Relaxed surfaces of LiLa7ITa7O32 (P1)

Miller indices refer to the conventional cell with roughly a = 9.4 Å, b = 11.2 Å, c = 9.6 Å, alpha = 54.1°, beta = 78.4°, gamma = 54.7°. A slab's termination, or an adsorbate's site, needn't be the most stable one. Unless it was free, the lattice is the bulk crystal's, which may come from another functional.

A (100) slab (2 I, 14 La, 2 Li, 64 O and 14 Ta atoms), relaxed in r2SCAN with the first 40 atoms held:
96
Lattice="9.5728 0 0 3.0555 9.0957 0 0 0 29.2732" pbc="T T F"
O 3.047 1.235 12.303
Ta 4.944 1.911 12.283
O 6.763 2.729 12.312
Ta 8.031 4.274 12.344
O 9.437 5.705 12.309
Ta 11.308 6.457 12.252
O 3.531 7.318 12.343
Ta 4.748 8.87 12.414
La 1.839 3.127 13.514
O 9.055 3.209 13.51
La 8.162 7.587 13.455
La 8.045 0.995 13.639
O 4.308 3.206 13.578
O 10.652 7.76 13.567
O 5.797 7.88 13.666
O 7.248 5.22 13.841
La 4.832 5.589 13.769
O 0.874 0.663 13.945
O 5.575 0.901 13.929
O 2.288 5.417 13.952
Li 8.271 4.125 15.321
O 2.426 2.42 15.695
O 4.078 6.775 15.689
O 8.825 7.178 15.651
O 7.574 2.254 15.786
La 4.874 2.138 15.877
La 11.115 6.569 15.882
O 5.311 4.472 15.996
O 10.078 4.348 16.076
La 4.684 9.041 16.126
O 11.644 8.992 16.154
O 6.996 9.071 16.231
Ta 1.618 3.413 17.229
O 6.264 0.563 17.306
I 8.002 1.253 17.32
O 9.845 1.788 17.318
O 2.869 4.896 17.282
Ta 4.743 5.705 17.283
O 6.542 6.571 17.306
Ta 7.97 7.784 17.26
O 4.213 3.527 8.145
O 8.784 3.008 8.23
O 5.729 7.462 8.338
O 10.131 7.588 8.251
O 0.808 0.564 8.526
O 2.18 5.344 8.621
Li 2.925 0.272 8.679
O 5.12 0.651 8.682
La 6.294 2.783 8.724
O 6.879 5.088 8.85
La 2.918 7.557 8.866
La 9.451 5.206 8.96
O 7.737 0.912 9.579
Ta 9.593 1.872 9.581
O 1.737 2.846 9.633
Ta 3.22 4.051 9.608
Ta 9.332 8.666 9.613
I 6.194 6.518 9.824
O 4.438 5.829 9.911
O 8.039 7.089 9.883
O 4.629 2.999 10.683
O 8.826 3.602 10.692
O 10.851 7.441 10.686
O 5.715 8.082 10.792
O 0.358 0.895 11.325
O 5.654 0.228 11.444
O 2.413 4.815 11.415
O 6.562 5.639 11.461
O 4.045 7.408 18.218
O 2.93 2.155 18.273
O 9.405 6.831 18.265
O 7.542 2.691 18.398
O 8.39 0.255 18.859
O 10.359 4.005 18.901
O 5.097 4.721 18.926
O 7.331 8.632 18.981
O 7.845 5.024 19.848
O 1.635 0.319 19.901
Ta 3.428 1.195 19.916
O 5.181 2.137 19.89
Ta 9.732 5.713 19.931
O 11.556 6.52 19.85
Ta 3.285 8.016 19.964
Ta 6.485 3.624 20.093
La 9.817 2.312 20.606
La 6.541 0.214 20.661
La 3.299 4.687 20.768
La 6.64 7.021 20.782
O 2.625 2.495 21.068
O 4.286 6.922 21.1
O 9.025 7.07 21.072
O 7.522 2.45 21.154
O 10.376 4.594 21.34
O 11.919 9.06 21.251
O 4.123 0.104 21.407
O 5.654 4.541 21.464
